Relaxed structures: P63/mmc TiSe(10-10) on P-4m2 AlGaAs2(100) [zincblende (110)]

3 cells of TiSe(10-10) on 3 of AlGaAs2(100), with [0001] along [011]; the film is strained by +2.7% and −4.3% in the plane and +0.5% along its normal. The learned potential PET-MAD placed the film on the substrate, for up to three pairs of terminations. DFT then relaxed up to 6 Å on each side of the interface, with the rest of the substrate held and the rest of the film rigid, and the same atoms of each slab alone.

The interface (18 Al, 36 As, 18 Ga, 24 Se and 24 Ti atoms), relaxed in r2SCAN+rVV10:
120
Lattice="3.9959 5.6719 0 -7.9918 5.6719 0 0 0 48" pbc="T T F"
As -0.009 1.241 6.675
As -4.005 6.913 6.675
As -0.009 6.913 6.675
Al -2.007 2.427 7.332
Al -6.002 8.099 7.332
Al -2.006 8.099 7.332
Ga 0 0.022 8.822
Ga -3.996 5.694 8.822
Ga 0 5.694 8.822
As -5.995 4.26 8.914
As -1.999 4.26 8.914
As 1.997 4.26 8.914
As -0.003 1.405 10.889
Al -2 2.828 10.914
As -3.999 7.076 10.889
As -0.003 7.076 10.889
Al -5.996 8.499 10.914
Al -2 8.499 10.914
Ga 0 0 12.9
As -1.998 4.251 12.9
As 1.998 4.251 12.9
Ga -3.996 5.672 12.9
Ga 0 5.672 12.9
As -1.998 9.923 12.9
As 0 1.421 14.898
Al -1.998 2.836 14.898
Al 1.998 2.836 14.898
As -3.996 7.093 14.898
As 0 7.093 14.898
Al -1.998 8.508 14.898
Ga 0 0 16.895
As -1.998 4.251 16.895
As 1.998 4.251 16.895
Ga -3.996 5.672 16.895
Ga 0 5.672 16.895
As -1.998 9.923 16.895
As 0 1.421 18.893
Al -1.998 2.836 18.893
Al 1.998 2.836 18.893
As -3.996 7.093 18.893
As 0 7.093 18.893
Al -1.998 8.508 18.893
Ga 0 0 20.891
As -1.998 4.251 20.891
As 1.998 4.251 20.891
Ga -3.996 5.672 20.891
Ga 0 5.672 20.891
As -1.998 9.923 20.891
As 0 1.421 22.889
Al -1.998 2.836 22.889
Al 1.998 2.836 22.889
As -3.996 7.093 22.889
As 0 7.093 22.889
Al -1.998 8.508 22.889
Ga -4.012 11.256 24.801
As -2.023 4.226 24.94
As 1.974 4.228 24.894
As -5.935 4.276 24.874
Ga -3.946 5.719 24.91
Ga -0.021 5.664 24.874
As -0.109 1.425 26.664
Al -5.993 8.364 26.805
As -0.019 6.999 26.93
As -3.885 7.172 26.895
Al -1.921 8.609 26.926
Al -2.061 2.844 27.008
Ga -0.031 5.11 28.565
As -5.755 4.706 28.651
Ga 0.455 0.73 28.905
As 1.359 3.137 29.113
Ga -3.789 6.09 29.133
As -2.209 4.145 29.184
Se -1.268 7.767 30.338
Se 1.421 6.073 30.417
Se -4.037 9.608 30.384
Ti -5.615 4.515 31.229
Ti -0.269 0.609 31.454
Ti -2.991 2.688 31.462
Ti -3.504 7.421 31.499
Ti 1.744 3.732 31.584
Ti -0.895 5.54 31.579
Se -0.609 3.082 32.341
Se -5.926 6.902 32.301
Se -3.298 5.023 32.376
Se 2.763 5.059 33.446
Se 0.096 6.952 33.41
Se -2.547 8.877 33.36
Ti -4.21 3.622 34.341
Ti 0.386 4.547 34.252
Ti -6.9 5.552 34.336
Ti -2.269 6.452 34.252
Ti -4.916 8.315 34.276
Ti -1.589 1.767 34.369
Se 0.758 2.221 35.361
Se -1.906 4.118 35.367
Se -4.572 5.994 35.36
Se 1.409 5.978 36.351
Se -1.255 7.869 36.351
Se -3.919 9.759 36.351
Ti -0.284 0.742 37.395
Ti -2.948 2.632 37.395
Ti 1.766 3.652 37.395
Ti -5.612 4.523 37.395
Ti -0.898 5.542 37.395
Ti -3.562 7.433 37.395
Se -0.591 3.142 38.205
Se -3.255 5.032 38.205
Se -5.919 6.923 38.205
Se 2.741 5.035 39.496
Se 0.077 6.925 39.496
Se -2.587 8.816 39.496
Ti -1.477 1.884 40.075
Ti -4.141 3.775 40.075
Ti 0.297 4.403 40.069
Ti -6.805 5.665 40.075
Ti -2.367 6.293 40.069
Ti -5.031 8.184 40.069
Se 0.745 2.202 41.385
Se -1.919 4.092 41.385
Se -4.583 5.983 41.385

The strained slab of P63/mmc TiSe(10-10) alone (24 Se and 24 Ti atoms), relaxed in r2SCAN+rVV10:
48
Lattice="3.9959 5.6719 0 -7.9918 5.6719 0 0 0 25.6" pbc="T T F"
Se 1.414 5.965 7.248
Se -1.25 7.856 7.248
Se -3.913 9.747 7.248
Ti -0.349 0.628 8.508
Ti -3.013 2.519 8.507
Ti 1.845 3.739 8.506
Ti -5.675 4.409 8.508
Ti -0.819 5.63 8.507
Ti -3.485 7.521 8.507
Se -0.584 3.129 9.109
Se -3.248 5.02 9.109
Se -5.912 6.91 9.109
Se 2.746 5.019 10.397
Se 0.082 6.91 10.397
Se -2.582 8.801 10.397
Ti -1.555 1.749 11.166
Ti -4.219 3.641 11.165
Ti 0.387 4.508 11.166
Ti -6.883 5.531 11.166
Ti -2.277 6.398 11.167
Ti -4.941 8.289 11.166
Se 0.748 2.184 12.255
Se -1.916 4.074 12.255
Se -4.58 5.965 12.255
Se 1.416 5.964 13.279
Se -1.248 7.854 13.279
Se -3.912 9.745 13.279
Ti -0.277 0.728 14.323
Ti -2.94 2.618 14.323
Ti 1.773 3.637 14.322
Ti -5.604 4.509 14.323
Ti -0.891 5.528 14.322
Ti -3.555 7.419 14.322
Se -0.583 3.127 15.133
Se -3.247 5.018 15.133
Se -5.911 6.908 15.133
Se 2.749 5.02 16.424
Se 0.085 6.911 16.424
Se -2.579 8.802 16.424
Ti -1.47 1.87 17.003
Ti -4.134 3.76 17.003
Ti 0.304 4.388 16.997
Ti -6.798 5.651 17.003
Ti -2.36 6.279 16.997
Ti -5.024 8.169 16.997
Se 0.753 2.187 18.312
Se -1.911 4.078 18.312
Se -4.575 5.968 18.312

The interface (18 Al, 36 As, 18 Ga, 24 Se and 24 Ti atoms), relaxed in r2SCAN+rVV10:
120
Lattice="3.9959 5.6719 0 -7.9918 5.6719 0 0 0 48" pbc="T T F"
As -2.001 4.082 6.56
As 1.995 4.082 6.56
As -2.001 9.754 6.56
Ga -3.999 5.254 7.252
Ga -0.003 5.254 7.252
Ga -3.999 10.925 7.252
Al -1.998 2.846 8.691
Al 1.998 2.847 8.691
Al -1.998 8.518 8.691
As -0.002 1.431 8.809
As -3.998 7.103 8.809
As -0.002 7.103 8.809
As -1.995 4.216 10.764
As 2.001 4.216 10.764
Ga -3.992 5.654 10.807
Ga 0.003 5.654 10.807
As -1.995 9.888 10.764
Ga -3.992 11.325 10.807
As 0 1.421 12.786
Al -1.998 2.836 12.786
Al 1.998 2.836 12.786
As -3.996 7.093 12.786
As 0 7.093 12.786
Al -1.998 8.508 12.786
Ga 0 0 14.784
As -1.998 4.251 14.784
As 1.998 4.251 14.784
Ga -3.996 5.672 14.784
Ga 0 5.672 14.784
As -1.998 9.923 14.784
As 0 1.421 16.781
Al -1.998 2.836 16.781
Al 1.998 2.836 16.781
As -3.996 7.093 16.781
As 0 7.093 16.781
Al -1.998 8.508 16.781
Ga 0 0 18.779
As -1.998 4.251 18.779
As 1.998 4.251 18.779
Ga -3.996 5.672 18.779
Ga 0 5.672 18.779
As -1.998 9.923 18.779
As 0 1.421 20.777
Al -1.998 2.836 20.777
Al 1.998 2.836 20.777
As -3.996 7.093 20.777
As 0 7.093 20.777
Al -1.998 8.508 20.777
Ga 0 0 22.775
As -1.998 4.251 22.775
As 1.998 4.251 22.775
Ga -3.996 5.672 22.775
Ga 0 5.672 22.775
As -1.998 9.923 22.775
Al -5.953 8.485 24.745
Al -2.021 8.496 24.742
As 0.009 1.436 24.805
Al -1.981 2.842 24.786
As -3.983 7.039 24.812
As 0.011 7.099 24.752
Ga 0.05 5.536 26.642
As 2.092 4.215 26.733
As -6.08 4.332 26.657
As -1.961 4.221 26.818
Ga -4.002 5.597 26.838
Ga -0.034 0.153 26.922
As 0.092 7.322 28.268
Al -2.151 8.317 28.353
Al -5.83 8.407 28.685
Al -1.965 3.062 29.01
As -3.929 6.797 28.994
As 0.103 1.467 29.089
Se 2.502 4.606 30.272
Se -0.026 6.728 30.627
Se -2.273 9.214 30.565
Ti -7.288 5.716 31.445
Ti -1.602 1.838 31.519
Ti -2.414 6.695 31.628
Ti -3.935 3.45 31.679
Ti -4.658 8.296 31.653
Ti 0.553 4.607 31.858
Se -4.693 5.875 32.397
Se 0.804 2.261 32.486
Se -1.808 4.25 32.552
Se 1.505 6.116 33.541
Se -1.195 7.935 33.535
Se -3.85 9.883 33.481
Ti -3.591 7.419 34.215
Ti -0.14 0.87 34.41
Ti -2.888 2.825 34.437
Ti 1.76 3.71 34.409
Ti -5.496 4.625 34.521
Ti -0.81 5.551 34.502
Se -0.53 3.21 35.519
Se -3.175 5.161 35.507
Se -5.84 7.018 35.494
Se 2.805 5.119 36.504
Se 0.141 7.01 36.504
Se -2.523 8.9 36.504
Ti -1.551 1.774 37.547
Ti -4.215 3.664 37.547
Ti 0.499 4.684 37.547
Ti -6.879 5.555 37.547
Ti -2.166 6.574 37.547
Ti -4.829 8.465 37.547
Se 0.806 2.283 38.358
Se -1.858 4.173 38.358
Se -4.522 6.064 38.358
Se 1.474 6.067 39.648
Se -1.19 7.957 39.648
Se -3.854 9.848 39.648
Ti -0.08 1.025 40.228
Ti -2.744 2.916 40.228
Ti 1.693 3.544 40.221
Ti -5.408 4.806 40.228
Ti -0.971 5.434 40.221
Ti -3.635 7.325 40.221
Se -0.522 3.233 41.537
Se -3.186 5.124 41.537
Se -5.85 7.015 41.537
